Relaxed structures: I-4 ZnGa2Se4(100) on I-42d SiO2(001)

2 cells of ZnGa2Se4(100) on 5 of SiO2(001), with [010] along [120]; the film is strained by +0.4% and −1.3% in the plane and +0.5% along its normal. The learned potential PET-MAD placed the film on the substrate, for up to three pairs of terminations. DFT then relaxed up to 6 Å on each side of the interface, with the rest of the substrate held and the rest of the film rigid, and the same atoms of each slab alone.

The interface (28 Ga, 100 O, 56 Se, 50 Si and 14 Zn atoms), relaxed in r2SCAN+rVV10:
248
Lattice="4.8856 9.7713 0 -9.7713 4.8856 0 0 0 51.2" pbc="T T F"
O -2.706 3.161 6.661
O -7.592 8.046 6.661
O -2.706 8.046 6.661
O 2.179 8.046 6.661
O -2.706 12.932 6.661
Si -7.086 4.274 7.548
Si -2.2 4.274 7.548
Si -7.086 9.159 7.548
Si -2.2 9.159 7.548
Si 2.685 9.16 7.548
O -5.567 4.529 7.964
O -0.682 4.529 7.964
O -5.567 9.415 7.964
O -0.682 9.415 7.964
O 4.204 9.415 7.964
O -7.985 5.303 8.408
O -3.099 5.303 8.408
O 1.787 5.303 8.408
O -3.099 10.188 8.408
O 1.787 10.188 8.408
Si -9.439 5.085 9.087
Si -4.553 5.085 9.087
Si 0.332 5.085 9.087
Si -4.553 9.971 9.087
Si 0.332 9.971 9.087
O -0.257 1.563 9.703
O -5.143 6.449 9.703
O -0.258 6.449 9.703
O -5.143 11.335 9.703
O -0.258 11.335 9.703
O -4.333 3.999 10.262
O 0.553 3.999 10.262
O -4.333 8.884 10.262
O 0.553 8.884 10.262
O -4.333 13.77 10.262
Si -4.828 2.606 10.896
Si 0.057 2.606 10.896
Si -4.828 7.492 10.896
Si 0.057 7.492 10.896
Si -4.828 12.377 10.896
O -3.687 1.95 11.826
O -1.257 2.931 11.763
O -8.572 6.836 11.826
O -3.687 6.836 11.826
O 1.199 6.835 11.826
O -6.142 7.817 11.763
O -1.257 7.817 11.763
O 3.629 7.817 11.763
O -3.687 11.721 11.826
O -1.257 12.702 11.763
Si -2.443 2.443 12.729
Si -7.329 7.329 12.729
Si -2.443 7.329 12.729
Si 2.443 7.329 12.729
Si -2.443 12.214 12.729
O -1.916 1.221 13.641
O -2.97 3.664 13.641
O -6.801 6.107 13.641
O -1.916 6.107 13.641
O 2.97 6.107 13.641
O -7.856 8.55 13.641
O -2.97 8.55 13.641
O 1.916 8.55 13.641
O -1.916 10.993 13.641
O -2.97 13.436 13.641
Si -7.329 4.886 14.553
Si -2.443 4.886 14.553
Si 2.443 4.886 14.553
Si -2.443 9.771 14.553
Si 2.443 9.771 14.553
O -6.107 4.359 15.466
O -1.221 4.359 15.466
O -8.55 5.413 15.466
O -3.664 5.413 15.466
O 1.221 5.413 15.466
O -6.107 9.244 15.466
O -1.221 9.244 15.466
O 3.664 9.244 15.466
O -3.664 10.299 15.466
O 1.221 10.299 15.466
Si 0 0 16.378
Si -4.886 4.886 16.378
Si 0 4.886 16.378
Si -4.886 9.771 16.378
Si 0 9.771 16.378
O -0.527 1.221 17.29
O -4.359 3.664 17.29
O 0.527 3.664 17.29
O -5.413 6.107 17.29
O -0.527 6.107 17.29
O -4.359 8.55 17.29
O 0.527 8.55 17.29
O -5.413 10.993 17.29
O -0.527 10.993 17.29
O -4.359 13.435 17.29
Si -4.886 2.443 18.202
Si 0 2.443 18.202
Si -4.886 7.329 18.202
Si 0 7.329 18.202
Si -4.886 12.214 18.202
O -3.641 1.825 19.005
O -1.272 7.922 18.994
O -3.616 11.646 19.038
O -1.235 2.975 19.091
O -3.678 6.778 19.103
O -6.11 7.883 19.09
O -8.566 6.865 19.169
O 3.701 7.705 19.245
O -1.193 12.736 19.151
O 1.172 6.956 19.27
Si -2.534 2.526 19.933
Si -2.43 7.35 19.937
Si -7.265 7.276 20.034
Si -2.442 12.174 20.005
Si 2.446 7.342 20.213
O -3.231 3.851 20.55
O -6.704 5.942 20.744
O -1.835 6.139 20.811
O -2.938 8.539 20.882
O -1.891 10.972 20.94
O -3.064 13.366 20.902
O -2.119 1.443 21.032
O -7.623 8.389 21.139
O 2.729 6.08 21.207
O 2.195 8.627 21.173
Si -2.585 4.932 21.567
Si -7.314 4.82 21.738
Si -2.393 9.72 21.817
Si 2.465 9.986 22.018
Si -7.349 9.649 22.102
O -1.412 4.091 22.286
O -3.809 5.568 22.439
O -6.054 4.189 22.562
O -8.432 5.521 22.645
O -3.657 10.158 22.703
O -1.217 9.191 22.797
O 1.15 10.294 22.922
O 1.083 4.912 23.012
O 3.715 9.944 23.013
O -6.109 9.36 23.127
Si -0.289 4.156 23.447
Si -4.861 4.844 23.447
Si 0.103 0.936 23.678
O -0.033 2.59 23.807
Si -4.668 9.61 23.825
Si -0.059 9.717 23.803
O -3.942 3.895 24.348
Se -6.296 6.232 24.673
O -4.046 8.449 24.748
Se -0.956 11.653 24.774
Se -1.491 5.532 24.868
O 0.383 8.609 24.864
O -9.47 5.17 25.102
Se -4.756 11.535 25.063
Ga -0.583 7.504 25.933
Ga -4.706 7.262 26.022
Ga -3.994 3.298 26.07
Zn -8.079 5.274 26.299
Ga -2.663 11.125 26.319
Zn -5.977 10.673 26.882
Se 1.908 11.163 27.243
Se 0.846 2.473 27.486
Se -4.117 5.304 27.459
Se -1.819 9.188 27.49
Se -2.639 13.17 27.721
Se -0.025 6.008 27.763
Se 3.091 7.805 27.83
Se -5.341 8.68 27.884
Ga -1.113 1.923 28.811
Zn 0.032 10.357 28.785
Zn -2.176 5.596 28.929
Ga -7.292 7.96 29.12
Ga -4.623 12.971 29.1
Ga 1.469 6.88 29.35
Se -6.479 6.044 30.336
Se -4.04 10.978 30.337
Se -0.45 12.334 30.326
Se -1.576 3.717 30.382
Se -2.894 7.489 30.366
Se 4.34 9.905 30.416
Se 1.879 4.879 30.623
Se 0.866 8.818 30.576
Ga -3.468 3.12 31.797
Zn -8.361 5.559 31.801
Ga -4.695 6.783 31.811
Ga -1.025 8.005 31.797
Zn -5.918 10.445 31.801
Ga -2.253 11.669 31.811
Se 0.763 2.62 33.142
Se -0.368 6.087 33.109
Se 3.206 7.505 33.142
Se 2.075 10.973 33.109
Se -4.2 4.901 33.246
Se -1.757 9.786 33.246
Se -5.195 8.636 33.283
Se -2.752 13.522 33.283
Ga -1.031 1.897 34.591
Zn -2.254 5.559 34.582
Ga 1.412 6.783 34.591
Ga -7.132 8.005 34.577
Zn 0.189 10.445 34.582
Ga -4.69 12.891 34.577
Se -6.475 6.087 35.889
Se -2.901 7.505 35.923
Se -4.032 10.973 35.889
Se -0.458 12.391 35.923
Se 1.907 4.901 36.027
Se 4.35 9.786 36.027
Se -1.531 3.751 36.064
Se 0.912 8.636 36.064
Ga -3.468 3.12 37.358
Zn -8.361 5.559 37.363
Ga -4.695 6.783 37.372
Ga -1.025 8.005 37.358
Zn -5.918 10.445 37.363
Ga -2.253 11.669 37.372
Se 0.763 2.62 38.704
Se -0.368 6.087 38.67
Se 3.206 7.505 38.704
Se 2.075 10.973 38.67
Se -4.19 4.9 38.808
Se -5.216 8.636 38.839
Se -1.747 9.786 38.808
Se -2.773 13.521 38.839
Ga -1.025 1.88 40.147
Zn -2.219 5.555 40.141
Ga 1.418 6.765 40.147
Zn 0.224 10.441 40.141
Ga -7.153 7.99 40.157
Ga -4.71 12.875 40.157
Se -6.399 6.115 41.447
Se -3.957 11 41.447
Se -3.009 7.442 41.464
Se -0.567 12.328 41.464
Se 1.897 4.91 41.614
Se 4.34 9.796 41.614
Se -1.516 3.723 41.663
Se 0.927 8.609 41.663
Ga -3.704 3.597 42.601
Ga -1.261 8.483 42.601
Zn -8.136 5.071 42.698
Zn -5.693 9.956 42.698
Ga -4.756 6.833 43.181
Ga -2.313 11.718 43.181
Se -3.997 4.942 44.433
Se -1.554 9.827 44.433
Se -5.433 8.587 44.536
Se -2.991 13.473 44.536

The strained slab of I-4 ZnGa2Se4(100) alone (28 Ga, 56 Se and 14 Zn atoms), relaxed in r2SCAN+rVV10:
98
Lattice="4.8856 9.7713 0 -9.7713 4.8856 0 0 0 33.6" pbc="T T F"
Se -6.587 6.287 6.855
Se -4.143 11.172 6.854
Se -2.805 7.3 6.968
Se -0.363 12.186 6.968
Ga -4.778 6.789 8.205
Ga -2.335 11.674 8.205
Zn -7.829 5.652 8.696
Zn -5.386 10.538 8.696
Ga -4.013 3.015 8.797
Ga -1.571 7.9 8.797
Se -0.337 6.082 9.725
Se 2.106 10.967 9.725
Se 0.761 2.623 9.77
Se 3.204 7.509 9.77
Se -4.204 5.031 9.929
Se -5.178 8.526 9.949
Se -1.761 9.916 9.929
Se -2.735 13.412 9.949
Ga -1.013 1.901 11.239
Ga 1.43 6.787 11.239
Ga -7.139 8.026 11.232
Ga -4.696 12.912 11.232
Zn -2.218 5.527 11.257
Zn 0.225 10.412 11.257
Se -6.489 6.092 12.549
Se -4.046 10.977 12.549
Se -2.889 7.503 12.577
Se -0.446 12.388 12.577
Se -1.515 3.731 12.73
Se 1.896 4.912 12.683
Se 0.928 8.617 12.73
Se 4.339 9.798 12.683
Ga -3.472 3.121 14.012
Zn -8.364 5.561 14.016
Ga -4.699 6.784 14.026
Ga -1.029 8.007 14.012
Zn -5.921 10.447 14.016
Ga -2.256 11.67 14.026
Se -0.371 6.089 15.324
Se 2.072 10.974 15.324
Se 0.76 2.621 15.358
Se 3.203 7.507 15.358
Se -4.203 4.902 15.461
Se -5.198 8.637 15.498
Se -1.761 9.788 15.461
Se -2.756 13.523 15.498
Ga -1.034 1.899 16.806
Zn -2.257 5.561 16.797
Ga 1.409 6.784 16.806
Ga -7.136 8.007 16.792
Zn 0.186 10.447 16.797
Ga -4.693 12.892 16.792
Se -6.478 6.089 18.105
Se -2.904 7.507 18.138
Se -4.035 10.974 18.105
Se -0.462 12.392 18.138
Se 1.904 4.902 18.242
Se 4.346 9.788 18.242
Se -1.534 3.752 18.279
Se 0.909 8.637 18.279
Ga -3.472 3.121 19.573
Zn -8.364 5.561 19.578
Ga -4.699 6.784 19.587
Ga -1.029 8.007 19.573
Zn -5.921 10.447 19.578
Ga -2.256 11.67 19.587
Se 0.76 2.621 20.919
Se -0.371 6.089 20.885
Se 3.203 7.507 20.919
Se 2.072 10.974 20.885
Se -4.193 4.902 21.023
Se -1.751 9.787 21.023
Se -5.219 8.637 21.054
Se -2.776 13.523 21.054
Ga -1.029 1.881 22.362
Zn -2.222 5.556 22.357
Ga 1.414 6.767 22.362
Ga -7.156 7.991 22.372
Zn 0.221 10.442 22.357
Ga -4.713 12.877 22.372
Se -6.403 6.116 23.662
Se -3.013 7.443 23.679
Se -3.96 11.002 23.662
Se -0.57 12.329 23.679
Se 1.894 4.912 23.829
Se 4.336 9.797 23.829
Se -1.52 3.725 23.878
Se 0.923 8.611 23.878
Ga -3.708 3.599 24.816
Ga -1.265 8.485 24.816
Zn -8.139 5.072 24.913
Zn -5.696 9.958 24.913
Ga -4.759 6.834 25.396
Ga -2.317 11.72 25.396
Se -4 4.943 26.648
Se -1.557 9.829 26.648
Se -5.437 8.588 26.751
Se -2.994 13.474 26.751
